Relaxed crystal structures

FeS (P42/mnm), relaxed in r2SCAN+rVV10:
{"group": "P4_2/mnm", "cell": {"a": 6.279, "c": 3.77}, "sites": [["Fe", "4f", 0.1401, 0.1401, 0], ["S", "4g", 0.2148, 0.7852, 0]]}

FeS (C2), relaxed in r2SCAN+rVV10:
{"group": "C2", "cell": {"a": 11.714, "b": 5.219, "c": 3.714, "beta": 104.36}, "sites": [["Fe", "2a", 0, 0, 0], ["Fe", "4c", 0.1708, 0.9866, 0.654], ["S", "2b", 0, 0.747, 0.5], ["S", "4c", 0.1666, 0.2396, 0.149]]}

BaFe4S5 (Imma), relaxed in r2SCAN+rVV10:
{"group": "Imma", "cell": {"a": 14.549, "b": 5.251, "c": 11}, "sites": [["Ba", "4e", 0, 0.25, 0.6614], ["Fe", "8f", 0.0944, 0, 0], ["Fe", "8f", 0.2836, 0, 0], ["S", "4e", 0, 0.25, 0.1167], ["S", "8i", 0.1858, 0.25, 0.8829], ["S", "8i", 0.375, 0.25, 0.115]]}

BaFeS2 (C2/c), relaxed in r2SCAN+rVV10:
{"group": "C2/c", "cell": {"a": 6.998, "b": 11.253, "c": 5.267, "beta": 111.05}, "sites": [["Ba", "4e", 0, 0.3544, 0.25], ["Fe", "4e", 0, 0.9899, 0.25], ["S", "8f", 0.2157, 0.1128, 0.1264]]}
